Relaxed structures from a DFT study of the reaction Cl* + H* → HCl(g) (recombinative desorption) at neighbouring atoms of two dimers in one row (Si-Cl and C-H) on otherwise clean Si(001)-2×1

They can include metastable forms and reference structures, such as a clean host or a free molecule. Learned potentials proposed many of the starting structures, and made any amorphous part.

A slab (CClH33Si111), relaxed in r2SCAN+rVV10 with the first 64 atoms held:
146
Lattice="15.3748 0 0 0 15.3748 0 0 0 22.5" pbc="T T F"
H 1.922 0.789 6
H 5.766 0.789 6
H 9.609 0.789 6
H 13.453 0.789 6
H 1.922 3.055 6
H 5.766 3.055 6
H 9.609 3.055 6
H 13.453 3.055 6
H 1.922 4.633 6
H 5.766 4.633 6
H 9.609 4.633 6
H 13.453 4.633 6
H 1.922 6.899 6
H 5.766 6.899 6
H 9.609 6.899 6
H 13.453 6.899 6
H 1.922 8.476 6
H 5.766 8.476 6
H 9.609 8.476 6
H 13.453 8.476 6
H 1.922 10.742 6
H 5.766 10.742 6
H 9.609 10.742 6
H 13.453 10.742 6
H 1.922 12.32 6
H 5.766 12.32 6
H 9.609 12.32 6
H 13.453 12.32 6
H 1.922 14.586 6
H 5.766 14.586 6
H 9.609 14.586 6
H 13.453 14.586 6
Si 1.922 1.922 6.968
Si 5.766 1.922 6.968
Si 9.609 1.922 6.968
Si 13.453 1.922 6.968
Si 1.922 5.766 6.968
Si 5.766 5.766 6.968
Si 9.609 5.766 6.968
Si 13.453 5.766 6.968
Si 1.922 9.609 6.968
Si 5.766 9.609 6.968
Si 9.609 9.609 6.968
Si 13.453 9.609 6.968
Si 1.922 13.453 6.968
Si 5.766 13.453 6.968
Si 9.609 13.453 6.968
Si 13.453 13.453 6.968
Si 0 1.922 8.327
Si 3.844 1.922 8.327
Si 7.687 1.922 8.327
Si 11.531 1.922 8.327
Si 0 5.766 8.327
Si 3.844 5.766 8.327
Si 7.687 5.766 8.327
Si 11.531 5.766 8.327
Si 0 9.609 8.327
Si 3.844 9.609 8.327
Si 7.687 9.609 8.327
Si 11.531 9.609 8.327
Si 0 13.453 8.327
Si 3.844 13.453 8.327
Si 7.687 13.453 8.327
Si 11.531 13.453 8.327
Si 7.618 -0.001 9.676
Si 11.551 0.002 9.68
Si 15.32 -0.001 9.679
Si 3.906 3.842 9.684
Si 7.672 3.842 9.692
Si 11.572 3.844 9.701
Si 15.344 3.844 9.695
Si 3.879 7.694 9.698
Si 7.642 7.696 9.692
Si 11.57 7.689 9.681
Si 15.32 7.689 9.685
Si 3.888 11.531 9.666
Si 7.647 11.531 9.662
Si 11.601 11.527 9.665
Si 15.357 11.527 9.687
Si 3.876 15.368 9.696
Si 9.576 0.037 10.922
Si 1.948 3.845 10.94
Si 1.901 7.687 10.943
Si 9.613 7.68 10.939
Si 1.949 11.528 10.944
Si 9.629 11.527 10.876
Si 1.898 15.373 10.939
Si 9.62 3.86 10.986
Si 13.43 0.002 11.132
Si 5.795 3.839 11.145
Si 5.764 11.53 11.109
Si 13.472 11.509 11.138
Si 13.461 3.853 11.163
Si 5.767 7.708 11.168
Si 13.438 7.68 11.151
Si 5.757 15.349 11.17
Si 9.62 9.631 12.22
Si 9.572 13.457 12.16
Si 1.919 1.921 12.263
Si 9.58 1.922 12.308
Si 1.922 5.764 12.272
Si 9.636 5.79 12.3
Si 1.928 9.607 12.274
Si 1.929 13.453 12.268
Si 5.769 5.768 12.548
Si 13.484 13.437 12.515
Si 5.766 1.908 12.56
Si 13.451 1.911 12.557
Si 13.423 5.774 12.586
Si 13.443 9.606 12.569
Si 5.79 9.66 12.566
Si 5.797 13.398 12.569
Si 11.415 13.419 13.689
Si 7.77 1.741 13.845
Si 0.109 1.81 13.803
Si 3.732 2.025 13.799
Si 11.42 1.987 13.818
Si 3.743 5.657 13.801
Si 11.387 5.818 13.845
Si 0.101 5.874 13.803
Si 7.796 5.881 13.788
Si 11.409 9.428 13.836
Si 0.108 9.491 13.81
Si 3.748 9.723 13.809
Si 7.872 9.828 13.752
Si 3.749 13.333 13.806
Si 7.89 13.253 13.755
Si 0.115 13.555 13.805
Si 10.374 11.437 14.331
Si 0.99 3.846 14.534
Si 2.871 7.688 14.541
Si 0.987 11.521 14.541
C 8.454 11.531 14.543
Si 2.857 15.365 14.531
Si 10.453 15.355 14.537
Si 8.647 3.816 14.568
Si 8.5 7.852 14.986
Si 10.864 3.871 15.114
Si 8.255 15.173 15.189
Si 3.214 3.841 15.258
Si 0.646 7.68 15.264
Si 10.895 7.66 15.283
Si 3.206 11.529 15.268
Si 0.633 15.371 15.262
H 8.207 11.536 15.614
Cl 7.514 7.871 16.833

A slab (CH32Si111), relaxed in r2SCAN+rVV10 with the first 64 atoms held:
144
Lattice="15.3748 0 0 0 15.3748 0 0 0 22.5" pbc="T T F"
H 1.922 0.789 6
H 5.766 0.789 6
H 9.609 0.789 6
H 13.453 0.789 6
H 1.922 3.055 6
H 5.766 3.055 6
H 9.609 3.055 6
H 13.453 3.055 6
H 1.922 4.633 6
H 5.766 4.633 6
H 9.609 4.633 6
H 13.453 4.633 6
H 1.922 6.899 6
H 5.766 6.899 6
H 9.609 6.899 6
H 13.453 6.899 6
H 1.922 8.476 6
H 5.766 8.476 6
H 9.609 8.476 6
H 13.453 8.476 6
H 1.922 10.742 6
H 5.766 10.742 6
H 9.609 10.742 6
H 13.453 10.742 6
H 1.922 12.32 6
H 5.766 12.32 6
H 9.609 12.32 6
H 13.453 12.32 6
H 1.922 14.586 6
H 5.766 14.586 6
H 9.609 14.586 6
H 13.453 14.586 6
Si 1.922 1.922 6.968
Si 5.766 1.922 6.968
Si 9.609 1.922 6.968
Si 13.453 1.922 6.968
Si 1.922 5.766 6.968
Si 5.766 5.766 6.968
Si 9.609 5.766 6.968
Si 13.453 5.766 6.968
Si 1.922 9.609 6.968
Si 5.766 9.609 6.968
Si 9.609 9.609 6.968
Si 13.453 9.609 6.968
Si 1.922 13.453 6.968
Si 5.766 13.453 6.968
Si 9.609 13.453 6.968
Si 13.453 13.453 6.968
Si 0 1.922 8.327
Si 3.844 1.922 8.327
Si 7.687 1.922 8.327
Si 11.531 1.922 8.327
Si 0 5.766 8.327
Si 3.844 5.766 8.327
Si 7.687 5.766 8.327
Si 11.531 5.766 8.327
Si 0 9.609 8.327
Si 3.844 9.609 8.327
Si 7.687 9.609 8.327
Si 11.531 9.609 8.327
Si 0 13.453 8.327
Si 3.844 13.453 8.327
Si 7.687 13.453 8.327
Si 11.531 13.453 8.327
Si 7.622 0.003 9.679
Si 11.556 0.007 9.678
Si 15.319 0.001 9.681
Si 3.903 3.841 9.681
Si 7.672 3.84 9.688
Si 11.581 3.844 9.695
Si 15.346 3.845 9.693
Si 3.879 7.696 9.7
Si 7.637 7.688 9.684
Si 11.573 7.683 9.673
Si 15.317 7.689 9.686
Si 3.887 11.532 9.669
Si 7.65 11.531 9.667
Si 11.577 11.525 9.676
Si 15.347 11.529 9.69
Si 3.878 15.369 9.699
Si 1.899 0 10.941
Si 9.583 0.045 10.917
Si 1.948 3.845 10.939
Si 9.61 7.636 10.913
Si 1.899 7.691 10.944
Si 1.944 11.533 10.942
Si 9.611 11.514 10.913
Si 9.626 3.836 10.97
Si 13.43 0.006 11.139
Si 5.793 3.836 11.137
Si 5.765 11.543 11.113
Si 13.458 11.52 11.142
Si 13.466 3.853 11.161
Si 5.771 7.715 11.169
Si 13.434 7.686 11.154
Si 5.762 15.352 11.174
Si 9.619 9.558 12.207
Si 9.57 13.478 12.168
Si 1.921 1.923 12.265
Si 9.601 1.918 12.311
Si 1.921 5.766 12.268
Si 9.655 5.759 12.278
Si 1.922 9.613 12.273
Si 1.926 13.455 12.272
Si 5.755 5.767 12.533
Si 13.466 13.447 12.532
Si 5.771 1.917 12.561
Si 13.45 1.919 12.563
Si 13.429 5.775 12.582
Si 13.431 9.614 12.572
Si 5.786 9.67 12.57
Si 5.807 13.407 12.583
Si 11.39 13.474 13.698
Si 0.111 1.814 13.806
Si 7.777 1.755 13.849
Si 3.736 2.028 13.8
Si 11.432 2.041 13.843
Si 3.738 5.658 13.801
Si 7.787 5.82 13.767
Si 11.392 5.784 13.845
Si 0.104 5.874 13.803
Si 0.101 9.501 13.808
Si 11.372 9.493 13.808
Si 3.742 9.737 13.81
Si 7.853 9.915 13.781
Si 3.75 13.336 13.805
Si 7.897 13.265 13.782
Si 0.108 13.562 13.806
C 8.535 11.566 14.315
Si 10.33 11.51 14.39
Si 10.452 0.052 14.533
Si 0.991 3.846 14.539
Si 8.727 3.799 14.549
Si 2.871 7.696 14.533
Si 0.984 11.53 14.541
Si 2.861 15.367 14.532
Si 8.727 7.851 14.57
Si 10.932 3.893 15.225
Si 10.933 7.67 15.233
Si 8.26 15.209 15.201
Si 0.637 0 15.267
Si 3.217 3.843 15.261
Si 0.648 7.687 15.257
Si 3.203 11.538 15.277

A slab (CH32Si111), relaxed in r2SCAN+rVV10 with the first 64 atoms held:
144
Lattice="15.3748 0 0 0 15.3748 0 0 0 22.5" pbc="T T F"
H 1.922 0.789 6
H 5.766 0.789 6
H 9.609 0.789 6
H 13.453 0.789 6
H 1.922 3.055 6
H 5.766 3.055 6
H 9.609 3.055 6
H 13.453 3.055 6
H 1.922 4.633 6
H 5.766 4.633 6
H 9.609 4.633 6
H 13.453 4.633 6
H 1.922 6.899 6
H 5.766 6.899 6
H 9.609 6.899 6
H 13.453 6.899 6
H 1.922 8.476 6
H 5.766 8.476 6
H 9.609 8.476 6
H 13.453 8.476 6
H 1.922 10.742 6
H 5.766 10.742 6
H 9.609 10.742 6
H 13.453 10.742 6
H 1.922 12.32 6
H 5.766 12.32 6
H 9.609 12.32 6
H 13.453 12.32 6
H 1.922 14.586 6
H 5.766 14.586 6
H 9.609 14.586 6
H 13.453 14.586 6
Si 1.922 1.922 6.968
Si 5.766 1.922 6.968
Si 9.609 1.922 6.968
Si 13.453 1.922 6.968
Si 1.922 5.766 6.968
Si 5.766 5.766 6.968
Si 9.609 5.766 6.968
Si 13.453 5.766 6.968
Si 1.922 9.609 6.968
Si 5.766 9.609 6.968
Si 9.609 9.609 6.968
Si 13.453 9.609 6.968
Si 1.922 13.453 6.968
Si 5.766 13.453 6.968
Si 9.609 13.453 6.968
Si 13.453 13.453 6.968
Si 0 1.922 8.327
Si 3.844 1.922 8.327
Si 7.687 1.922 8.327
Si 11.531 1.922 8.327
Si 0 5.766 8.327
Si 3.844 5.766 8.327
Si 7.687 5.766 8.327
Si 11.531 5.766 8.327
Si 0 9.609 8.327
Si 3.844 9.609 8.327
Si 7.687 9.609 8.327
Si 11.531 9.609 8.327
Si 0 13.453 8.327
Si 3.844 13.453 8.327
Si 7.687 13.453 8.327
Si 11.531 13.453 8.327
Si 7.661 0.004 9.675
Si 11.606 0.003 9.675
Si 3.866 3.844 9.689
Si 7.629 3.844 9.687
Si 11.544 3.844 9.693
Si 15.31 3.844 9.685
Si 3.917 7.694 9.692
Si 7.661 7.684 9.675
Si 11.606 7.684 9.675
Si 15.356 7.691 9.692
Si 3.847 11.531 9.679
Si 7.622 11.531 9.674
Si 11.548 11.531 9.678
Si 15.303 11.531 9.686
Si 3.917 15.368 9.692
Si 15.356 15.372 9.692
Si 9.638 0.05 10.897
Si 1.893 3.844 10.941
Si 9.638 7.637 10.897
Si 1.956 7.69 10.942
Si 1.883 11.531 10.943
Si 9.578 11.53 10.922
Si 1.956 15.372 10.942
Si 9.577 3.843 10.959
Si 5.747 3.843 11.149
Si 13.424 3.844 11.149
Si 5.728 11.531 11.12
Si 5.81 7.707 11.164
Si 13.477 7.695 11.159
Si 13.414 11.531 11.15
Si 5.81 15.356 11.164
Si 13.477 15.367 11.159
Si 9.627 9.555 12.186
Si 9.627 13.506 12.185
Si 1.925 1.921 12.267
Si 9.61 1.922 12.276
Si 1.925 5.766 12.267
Si 9.61 5.764 12.275
Si 1.923 9.611 12.273
Si 1.923 13.452 12.273
Si 5.775 1.912 12.555
Si 13.45 1.92 12.562
Si 5.775 5.775 12.555
Si 13.45 5.767 12.562
Si 13.428 9.621 12.578
Si 5.795 9.653 12.571
Si 5.794 13.409 12.571
Si 13.428 13.44 12.579
Si 3.743 1.811 13.8
Si 11.417 1.809 13.812
Si 0.112 2.027 13.806
Si 7.803 1.963 13.81
Si 0.112 5.659 13.806
Si 7.804 5.725 13.809
Si 3.744 5.878 13.8
Si 11.417 5.88 13.812
Si 3.748 9.514 13.806
Si 11.358 9.489 13.798
Si 0.101 9.717 13.811
Si 7.875 9.884 13.768
Si 7.875 13.178 13.766
Si 0.102 13.343 13.811
Si 3.747 13.549 13.805
Si 11.359 13.574 13.798
C 8.562 11.531 14.329
Si 10.362 11.531 14.418
Si 2.872 3.844 14.537
Si 10.529 3.845 14.528
Si 0.996 7.69 14.539
Si 2.847 11.532 14.547
Si 0.995 15.37 14.54
Si 8.683 7.796 14.584
Si 8.682 15.266 14.584
Si 8.311 3.844 15.232
Si 0.649 3.843 15.258
Si 3.223 7.693 15.257
Si 10.908 7.691 15.285
Si 0.625 11.53 15.271
Si 3.223 15.37 15.257
Si 10.907 15.372 15.284

A slab (CH32Si111), relaxed in r2SCAN+rVV10 with the first 64 atoms held:
144
Lattice="15.3748 0 0 0 15.3748 0 0 0 22.5" pbc="T T F"
H 1.922 0.789 6
H 5.766 0.789 6
H 9.609 0.789 6
H 13.453 0.789 6
H 1.922 3.055 6
H 5.766 3.055 6
H 9.609 3.055 6
H 13.453 3.055 6
H 1.922 4.633 6
H 5.766 4.633 6
H 9.609 4.633 6
H 13.453 4.633 6
H 1.922 6.899 6
H 5.766 6.899 6
H 9.609 6.899 6
H 13.453 6.899 6
H 1.922 8.476 6
H 5.766 8.476 6
H 9.609 8.476 6
H 13.453 8.476 6
H 1.922 10.742 6
H 5.766 10.742 6
H 9.609 10.742 6
H 13.453 10.742 6
H 1.922 12.32 6
H 5.766 12.32 6
H 9.609 12.32 6
H 13.453 12.32 6
H 1.922 14.586 6
H 5.766 14.586 6
H 9.609 14.586 6
H 13.453 14.586 6
Si 1.922 1.922 6.968
Si 5.766 1.922 6.968
Si 9.609 1.922 6.968
Si 13.453 1.922 6.968
Si 1.922 5.766 6.968
Si 5.766 5.766 6.968
Si 9.609 5.766 6.968
Si 13.453 5.766 6.968
Si 1.922 9.609 6.968
Si 5.766 9.609 6.968
Si 9.609 9.609 6.968
Si 13.453 9.609 6.968
Si 1.922 13.453 6.968
Si 5.766 13.453 6.968
Si 9.609 13.453 6.968
Si 13.453 13.453 6.968
Si 0 1.922 8.327
Si 3.844 1.922 8.327
Si 7.687 1.922 8.327
Si 11.531 1.922 8.327
Si 0 5.766 8.327
Si 3.844 5.766 8.327
Si 7.687 5.766 8.327
Si 11.531 5.766 8.327
Si 0 9.609 8.327
Si 3.844 9.609 8.327
Si 7.687 9.609 8.327
Si 11.531 9.609 8.327
Si 0 13.453 8.327
Si 3.844 13.453 8.327
Si 7.687 13.453 8.327
Si 11.531 13.453 8.327
Si 7.624 0.003 9.682
Si 11.554 0.006 9.679
Si 15.316 0.001 9.684
Si 3.909 3.844 9.684
Si 7.674 3.844 9.691
Si 11.584 3.843 9.693
Si 15.352 3.844 9.692
Si 3.877 7.693 9.697
Si 7.624 7.684 9.682
Si 11.553 7.681 9.679
Si 15.315 7.687 9.684
Si 3.895 11.531 9.67
Si 7.658 11.531 9.671
Si 11.59 11.531 9.666
Si 15.359 11.531 9.686
Si 3.877 15.369 9.697
Si 1.897 -0.001 10.94
Si 9.585 0.055 10.925
Si 1.952 3.844 10.941
Si 9.585 7.633 10.926
Si 1.897 7.688 10.939
Si 1.951 11.531 10.945
Si 9.635 11.532 10.903
Si 9.634 3.844 10.967
Si 13.424 0.008 11.143
Si 5.797 3.844 11.147
Si 13.424 7.68 11.143
Si 5.77 11.531 11.118
Si 13.47 11.532 11.127
Si 13.47 3.844 11.157
Si 5.759 7.71 11.172
Si 5.759 15.352 11.171
Si 9.569 9.58 12.178
Si 9.569 13.484 12.179
Si 1.92 1.921 12.266
Si 9.596 1.931 12.302
Si 1.919 5.767 12.267
Si 9.596 5.756 12.304
Si 1.923 9.607 12.271
Si 1.924 13.455 12.271
Si 13.462 9.617 12.535
Si 13.462 13.446 12.536
Si 5.767 1.917 12.555
Si 13.439 1.919 12.573
Si 5.766 5.771 12.556
Si 13.439 5.768 12.571
Si 5.798 9.657 12.575
Si 5.799 13.404 12.573
Si 11.389 9.584 13.715
Si 11.389 13.48 13.717
Si 0.107 1.813 13.806
Si 7.775 1.775 13.834
Si 3.736 2.027 13.801
Si 11.411 2.044 13.847
Si 11.413 5.642 13.847
Si 3.735 5.662 13.801
Si 0.105 5.874 13.806
Si 7.775 5.911 13.835
Si 0.106 9.498 13.807
Si 3.746 9.725 13.803
Si 7.879 9.816 13.778
Si 7.878 13.247 13.778
Si 3.748 13.336 13.803
Si 0.106 13.562 13.807
C 8.493 11.532 14.287
Si 10.281 11.531 14.344
Si 10.431 0.057 14.532
Si 0.992 3.844 14.537
Si 10.437 7.631 14.531
Si 2.858 7.696 14.534
Si 0.983 11.53 14.538
Si 2.866 15.366 14.537
Si 8.65 3.843 14.571
Si 8.248 7.847 15.182
Si 8.24 15.215 15.186
Si 0.639 0 15.263
Si 3.215 3.844 15.258
Si 10.877 3.843 15.299
Si 0.632 7.686 15.268
Si 3.201 11.531 15.262

A slab (CClH35Si111), relaxed in r2SCAN+rVV10 with the first 64 atoms held:
148
Lattice="15.3748 0 0 0 15.3748 0 0 0 22.5" pbc="T T F"
H 1.922 0.789 6
H 5.766 0.789 6
H 9.609 0.789 6
H 13.453 0.789 6
H 1.922 3.055 6
H 5.766 3.055 6
H 9.609 3.055 6
H 13.453 3.055 6
H 1.922 4.633 6
H 5.766 4.633 6
H 9.609 4.633 6
H 13.453 4.633 6
H 1.922 6.899 6
H 5.766 6.899 6
H 9.609 6.899 6
H 13.453 6.899 6
H 1.922 8.476 6
H 5.766 8.476 6
H 9.609 8.476 6
H 13.453 8.476 6
H 1.922 10.742 6
H 5.766 10.742 6
H 9.609 10.742 6
H 13.453 10.742 6
H 1.922 12.32 6
H 5.766 12.32 6
H 9.609 12.32 6
H 13.453 12.32 6
H 1.922 14.586 6
H 5.766 14.586 6
H 9.609 14.586 6
H 13.453 14.586 6
Si 1.922 1.922 6.968
Si 5.766 1.922 6.968
Si 9.609 1.922 6.968
Si 13.453 1.922 6.968
Si 1.922 5.766 6.968
Si 5.766 5.766 6.968
Si 9.609 5.766 6.968
Si 13.453 5.766 6.968
Si 1.922 9.609 6.968
Si 5.766 9.609 6.968
Si 9.609 9.609 6.968
Si 13.453 9.609 6.968
Si 1.922 13.453 6.968
Si 5.766 13.453 6.968
Si 9.609 13.453 6.968
Si 13.453 13.453 6.968
Si 0 1.922 8.327
Si 3.844 1.922 8.327
Si 7.687 1.922 8.327
Si 11.531 1.922 8.327
Si 0 5.766 8.327
Si 3.844 5.766 8.327
Si 7.687 5.766 8.327
Si 11.531 5.766 8.327
Si 0 9.609 8.327
Si 3.844 9.609 8.327
Si 7.687 9.609 8.327
Si 11.531 9.609 8.327
Si 0 13.453 8.327
Si 3.844 13.453 8.327
Si 7.687 13.453 8.327
Si 11.531 13.453 8.327
Si 7.622 0 9.683
Si 11.547 0.002 9.686
Si 15.312 -0.001 9.686
Si 3.903 3.841 9.683
Si 7.67 3.844 9.69
Si 11.577 3.845 9.697
Si 15.348 3.844 9.69
Si 3.872 7.695 9.697
Si 7.624 7.688 9.678
Si 11.56 7.686 9.68
Si 15.312 7.69 9.686
Si 3.894 11.532 9.667
Si 7.661 11.531 9.671
Si 11.608 11.528 9.661
Si 15.364 11.531 9.685
Si 3.875 15.369 9.699
Si 1.895 0 10.942
Si 9.576 0.016 10.939
Si 1.947 3.844 10.94
Si 1.895 7.69 10.943
Si 9.586 7.67 10.917
Si 1.955 11.533 10.944
Si 9.649 11.518 10.887
Si 9.622 3.85 10.977
Si 5.792 3.836 11.142
Si 5.77 11.538 11.11
Si 13.482 11.529 11.13
Si 13.42 15.372 11.149
Si 13.468 3.848 11.155
Si 5.76 7.713 11.164
Si 13.426 7.693 11.153
Si 5.759 15.35 11.173
Si 9.624 9.597 12.19
Si 9.599 13.44 12.188
Si 1.917 1.923 12.267
Si 9.592 1.918 12.303
Si 1.918 5.766 12.267
Si 9.628 5.787 12.282
Si 1.927 9.611 12.273
Si 1.928 13.455 12.273
Si 5.752 5.768 12.538
Si 13.453 13.435 12.546
Si 5.766 1.912 12.563
Si 13.444 1.919 12.564
Si 13.44 5.771 12.567
Si 13.442 9.63 12.556
Si 5.795 9.667 12.563
Si 5.808 13.402 12.578
Si 7.889 9.868 13.731
Si 11.383 13.388 13.741
Si 0.105 1.812 13.808
Si 7.777 1.754 13.845
Si 3.731 2.026 13.802
Si 11.415 2.019 13.831
Si 3.733 5.657 13.801
Si 11.401 5.738 13.82
Si 0.104 5.873 13.804
Si 7.781 5.862 13.774
Si 0.103 9.504 13.805
Si 11.369 9.634 13.751
Si 3.751 9.73 13.808
Si 7.904 13.24 13.765
Si 3.753 13.335 13.807
Si 0.107 13.556 13.805
Si 0.987 3.843 14.541
Si 2.867 7.696 14.533
Si 0.99 11.529 14.543
Si 2.861 15.364 14.535
Si 10.494 15.371 14.542
Si 8.682 3.818 14.572
C 8.43 11.536 14.589
Si 10.385 11.521 14.825
Si 8.425 7.86 14.948
Si 10.825 7.712 14.983
Si 10.897 3.873 15.211
Si 8.289 15.188 15.166
Si 3.213 3.842 15.263
Si 0.64 7.689 15.258
Si 3.21 11.533 15.272
Si 0.635 15.37 15.263
H 8.034 11.527 15.615
H 10.644 11.544 16.292
H 11.313 7.762 16.392
Cl 7.629 7.862 16.874

A slab (CClH33Si111), relaxed in r2SCAN+rVV10 with the first 64 atoms held:
146
Lattice="15.3748 0 0 0 15.3748 0 0 0 22.5" pbc="T T F"
H 1.922 0.789 6
H 5.766 0.789 6
H 9.609 0.789 6
H 13.453 0.789 6
H 1.922 3.055 6
H 5.766 3.055 6
H 9.609 3.055 6
H 13.453 3.055 6
H 1.922 4.633 6
H 5.766 4.633 6
H 9.609 4.633 6
H 13.453 4.633 6
H 1.922 6.899 6
H 5.766 6.899 6
H 9.609 6.899 6
H 13.453 6.899 6
H 1.922 8.476 6
H 5.766 8.476 6
H 9.609 8.476 6
H 13.453 8.476 6
H 1.922 10.742 6
H 5.766 10.742 6
H 9.609 10.742 6
H 13.453 10.742 6
H 1.922 12.32 6
H 5.766 12.32 6
H 9.609 12.32 6
H 13.453 12.32 6
H 1.922 14.586 6
H 5.766 14.586 6
H 9.609 14.586 6
H 13.453 14.586 6
Si 1.922 1.922 6.968
Si 5.766 1.922 6.968
Si 9.609 1.922 6.968
Si 13.453 1.922 6.968
Si 1.922 5.766 6.968
Si 5.766 5.766 6.968
Si 9.609 5.766 6.968
Si 13.453 5.766 6.968
Si 1.922 9.609 6.968
Si 5.766 9.609 6.968
Si 9.609 9.609 6.968
Si 13.453 9.609 6.968
Si 1.922 13.453 6.968
Si 5.766 13.453 6.968
Si 9.609 13.453 6.968
Si 13.453 13.453 6.968
Si 0 1.922 8.327
Si 3.844 1.922 8.327
Si 7.687 1.922 8.327
Si 11.531 1.922 8.327
Si 0 5.766 8.327
Si 3.844 5.766 8.327
Si 7.687 5.766 8.327
Si 11.531 5.766 8.327
Si 0 9.609 8.327
Si 3.844 9.609 8.327
Si 7.687 9.609 8.327
Si 11.531 9.609 8.327
Si 0 13.453 8.327
Si 3.844 13.453 8.327
Si 7.687 13.453 8.327
Si 11.531 13.453 8.327
Si 7.621 0 9.681
Si 11.546 0.002 9.687
Si 15.312 -0.001 9.685
Si 3.903 3.841 9.681
Si 7.67 3.844 9.689
Si 11.574 3.845 9.698
Si 15.348 3.843 9.689
Si 3.874 7.694 9.696
Si 7.63 7.689 9.683
Si 11.559 7.687 9.682
Si 15.314 7.689 9.685
Si 3.893 11.532 9.666
Si 7.662 11.53 9.671
Si 11.606 11.528 9.663
Si 15.363 11.531 9.685
Si 3.874 15.369 9.697
Si 9.574 0.019 10.937
Si 1.947 3.843 10.938
Si 1.896 7.69 10.941
Si 9.592 7.675 10.931
Si 1.954 11.532 10.944
Si 9.648 11.524 10.892
Si 1.895 15.372 10.941
Si 9.619 3.851 10.979
Si 13.422 -0.002 11.147
Si 5.791 3.835 11.139
Si 5.769 11.538 11.108
Si 13.481 11.529 11.131
Si 13.468 3.844 11.153
Si 5.761 7.712 11.163
Si 13.428 7.69 11.151
Si 5.757 15.35 11.169
Si 9.62 9.607 12.208
Si 9.592 13.444 12.191
Si 1.92 1.921 12.265
Si 9.589 1.919 12.301
Si 1.919 5.765 12.264
Si 9.622 5.788 12.292
Si 1.929 9.61 12.273
Si 1.929 13.454 12.273
Si 5.753 5.766 12.534
Si 13.459 13.438 12.544
Si 5.766 1.912 12.559
Si 13.446 1.917 12.564
Si 13.446 5.767 12.564
Si 13.454 9.627 12.554
Si 5.791 9.666 12.56
Si 5.805 13.404 12.574
Si 7.876 9.87 13.737
Si 11.391 13.396 13.738
Si 7.773 1.748 13.844
Si 0.109 1.812 13.806
Si 3.734 2.027 13.8
Si 11.413 2.011 13.824
Si 3.733 5.656 13.795
Si 11.412 5.712 13.816
Si 0.108 5.873 13.803
Si 7.772 5.86 13.781
Si 0.111 9.502 13.806
Si 11.393 9.624 13.763
Si 3.751 9.73 13.808
Si 7.894 13.249 13.764
Si 3.754 13.335 13.805
Si 0.11 13.557 13.808
Si 0.997 3.843 14.534
Si 2.871 7.694 14.534
Si 0.993 11.529 14.545
Si 2.866 15.366 14.535
Si 10.49 15.369 14.543
Si 8.67 3.812 14.567
C 8.415 11.542 14.587
Si 10.381 11.523 14.759
Si 10.804 7.695 14.92
Si 8.419 7.86 14.945
Si 10.886 3.857 15.208
Si 8.283 15.187 15.175
Si 3.22 3.843 15.262
Si 0.645 7.686 15.26
Si 3.213 11.533 15.272
Si 0.641 15.373 15.263
H 8.03 11.536 15.617
Cl 7.639 7.866 16.877
